Relaxed crystal structures

BiSc3Te6 (P4/mmm), relaxed in r2SCAN+rVV10:
{"group": "P4/mmm", "cell": {"a": 5.623, "c": 9.287}, "sites": [["Bi", "1a", 0, 0, 0], ["Sc", "1c", 0.5, 0.5, 0], ["Sc", "2e", 0, 0.5, 0.5], ["Te", "1b", 0, 0, 0.5], ["Te", "1d", 0.5, 0.5, 0.5], ["Te", "4i", 0, 0.5, 0.1833]]}

BiSc3Te6 (C2/m), relaxed in r2SCAN+rVV10:
{"group": "C2/m", "cell": {"a": 7.211, "b": 12.491, "c": 7.56, "beta": 109.01}, "sites": [["Bi", "2a", 0, 0, 0], ["Sc", "2d", 0, 0.5, 0.5], ["Sc", "4h", 0, 0.1609, 0.5], ["Te", "4i", 0.7481, 0, 0.2598], ["Te", "8j", 0.2553, 0.1682, 0.2679]]}

BiSc3Te6 (R3m), relaxed in r2SCAN+rVV10:
{"group": "R3m", "cell": {"a": 4.188, "c": 61.752}, "sites": [["Te", "3a", 0, 0, 0], ["Bi", "3a", 0, 0, 0.6954], ["Te", "3a", 0, 0, 0.3978], ["Sc", "3a", 0, 0, 0.0941], ["Te", "3a", 0, 0, 0.7851], ["Te", "3a", 0, 0, 0.5051], ["Sc", "3a", 0, 0, 0.1958], ["Te", "3a", 0, 0, 0.8933], ["Sc", "3a", 0, 0, 0.5901], ["Te", "3a", 0, 0, 0.2812]]}

BiSc3Te6 (Fdd2), relaxed in r2SCAN+rVV10:
{"group": "Fdd2", "cell": {"a": 11.869, "b": 8.3, "c": 25.514}, "sites": [["Bi", "8a", 0, 0, 0.0833], ["Sc", "8a", 0, 0, 0.9234], ["Sc", "8a", 0, 0, 0.2565], ["Sc", "8a", 0, 0, 0.7584], ["Te", "16b", -0.0002, 0.2595, 1.0014], ["Te", "16b", 0.0048, 0.2516, 0.1782], ["Te", "16b", 0.9882, 0.2523, 0.3386]]}

BiSc3Te6 (P2/m), relaxed in r2SCAN+rVV10:
{"group": "P2/m", "cell": {"a": 7.27, "b": 12.596, "c": 27.354, "beta": 89.99}, "sites": [["Sc", "1a", 0, 0, 0], ["Sc", "1e", 0.5, 0.5, 0], ["Sc", "2j", 0.5, 0.1638, 0], ["Sc", "2m", 0.3342, 0, 0.121], ["Sc", "4o", 0.3324, 0.3366, 0.1214], ["Sc", "2n", 0.8289, 0.5, 0.1213], ["Sc", "2m", 0.6711, 0, 0.2409], ["Sc", "2n", 0.1575, 0.5, 0.2443], ["Sc", "4o", 0.1659, 0.1687, 0.2419], ["Sc", "2m", 0.0008, 0, 0.3706], ["Sc", "2n", 0.5024, 0.5, 0.3692], ["Bi", "4o", -0.0014, 0.3393, 0.3778], ["Bi", "4o", 0.5015, 0.1686, 0.3876], ["Te", "2n", 0.1625, 0.5, 0.0606], ["Te", "4o", 0.1695, 0.1653, 0.0602], ["Te", "2m", 0.6697, 0, 0.0608], ["Te", "4o", 0.6631, 0.3348, 0.061], ["Te", "2n", 0.4997, 0.5, 0.1826], ["Te", "4o", 0.4964, 0.166, 0.1819], ["Te", "2m", 0.0024, 0, 0.1822], ["Te", "4o", 0.0007, 0.3354, 0.1819], ["Te", "2n", 0.8237, 0.5, 0.3037], ["Te", "4o", 0.8401, 0.1581, 0.303], ["Te", "2m", 0.3336, 0, 0.3025], ["Te", "4o", 0.3373, 0.3359, 0.303], ["Te", "2n", 0.1899, 0.5, 0.4378], ["Te", "4o", 0.1517, 0.1559, 0.4397], ["Te", "2m", 0.6986, 0, 0.4424], ["Te", "4o", 0.6548, 0.3495, 0.4405]]}

BiSc3Te6 (C2/m), relaxed in r2SCAN+rVV10:
{"group": "C2/m", "cell": {"a": 7.228, "b": 12.706, "c": 13.877, "beta": 100.31}, "sites": [["Sc", "4g", 0, 0.3377, 0], ["Bi", "4i", 0.4339, 0, 0.2801], ["Sc", "8j", 0.42, 0.3336, 0.2558], ["Te", "4i", 0.7213, 0, 0.1188], ["Te", "8j", 0.7079, 0.3243, 0.1215], ["Te", "4i", 0.1034, 0, 0.3791], ["Te", "8j", 0.141, 0.3212, 0.3808]]}

BiSc3Te6 (Cm), relaxed in r2SCAN+rVV10:
{"group": "Cm", "cell": {"a": 22.399, "b": 4.165, "c": 7.175, "beta": 108.13}, "sites": [["Bi", "2a", 0.1637, 0, 0.5], ["Sc", "2a", 0.3499, 0, 0.02], ["Sc", "2a", 0.5148, 0, 0.5298], ["Sc", "2a", 0.85, 0, 0.5184], ["Te", "2a", 0.9328, 0, 0.2658], ["Te", "2a", 0.5854, 0, 0.2464], ["Te", "2a", 0.2733, 0, 0.273], ["Te", "2a", 0.4301, 0, 0.7661], ["Te", "2a", 0.0881, 0, 0.7716], ["Te", "2a", 0.7733, 0, 0.7822]]}

BiSc3Te6 (Pm), relaxed in r2SCAN+rVV10:
{"group": "Pm", "cell": {"a": 7.194, "b": 4.168, "c": 10.624, "beta": 90.08}, "sites": [["Te", "1b", 0.735, 0.5, 0.997], ["Te", "1a", 0.2579, 0, 0.0059], ["Bi", "1a", 0.9129, 0, 0.1551], ["Te", "1a", 0.5743, 0, 0.3731], ["Te", "1b", 0.0737, 0.5, 0.3751], ["Sc", "1a", 0.2471, 0, 0.5303], ["Sc", "1b", 0.735, 0.5, 0.525], ["Te", "1b", 0.4083, 0.5, 0.6892], ["Te", "1a", 0.9113, 0, 0.6914], ["Sc", "1b", 0.0848, 0.5, 0.859]]}

BiSc3Te6 (P21/m), relaxed in r2SCAN+rVV10:
{"group": "P2_1/m", "cell": {"a": 7.2, "b": 4.177, "c": 21.105, "beta": 89.99}, "sites": [["Sc", "2e", 0.7568, 0.25, -0.0024], ["Te", "2e", 0.0812, 0.25, 0.08], ["Te", "2e", 0.5846, 0.75, 0.0785], ["Bi", "2e", 0.4182, 0.25, 0.1822], ["Te", "2e", 0.7665, 0.25, 0.2604], ["Te", "2e", 0.2434, 0.75, 0.2647], ["Sc", "2e", 0.5907, 0.75, 0.3302], ["Te", "2e", 0.4222, 0.25, 0.4196], ["Te", "2e", 0.9136, 0.75, 0.4213], ["Sc", "2e", 0.7553, 0.25, 0.4998]]}

YSc3Te6 (Fdd2), relaxed in r2SCAN+rVV10:
{"group": "Fdd2", "cell": {"a": 11.744, "b": 8.325, "c": 25.2}, "sites": [["Y", "8a", 0, 0, 0.0833], ["Sc", "8a", 0, 0, 0.918], ["Sc", "8a", 0, 0, 0.251], ["Sc", "8a", 0, 0, 0.7521], ["Te", "16b", -0.0003, 0.2557, 0.9968], ["Te", "16b", 0.0016, 0.2521, 0.1704], ["Te", "16b", 0.9909, 0.2523, 0.3328]]}

YSc3Te6 (Pm), relaxed in r2SCAN+rVV10:
{"group": "Pm", "cell": {"a": 7.195, "b": 4.18, "c": 10.401, "beta": 89.52}, "sites": [["Te", "1b", 0.735, 0.5, 0.997], ["Te", "1a", 0.2509, 0, -0.0015], ["Y", "1a", 0.9047, 0, 0.1596], ["Te", "1a", 0.574, 0, 0.3544], ["Te", "1b", 0.0758, 0.5, 0.3525], ["Sc", "1a", 0.2459, 0, 0.5171], ["Sc", "1b", 0.7344, 0.5, 0.5137], ["Te", "1b", 0.4036, 0.5, 0.675], ["Te", "1a", 0.9086, 0, 0.6768], ["Sc", "1b", 0.0774, 0.5, 0.8589]]}

BiSc3Te6 (Pmc21), relaxed in r2SCAN+rVV10:
{"group": "Pmc2_1", "cell": {"a": 4.161, "b": 7.207, "c": 21.151}, "sites": [["Bi", "2a", 0, 0.0045, 0], ["Sc", "2a", 0, 0.3355, 0.1889], ["Sc", "2b", 0.5, 0.1772, 0.8533], ["Sc", "2b", 0.5, 0.1914, 0.6813], ["Te", "2a", 0, 0.0132, 0.7664], ["Te", "2a", 0, 0.3515, 0.9263], ["Te", "2a", 0, 0.3505, 0.6045], ["Te", "2b", 0.5, 0.1585, 0.1125], ["Te", "2b", 0.5, 0.1733, 0.4202], ["Te", "2b", 0.5, 0.4922, 0.2685]]}
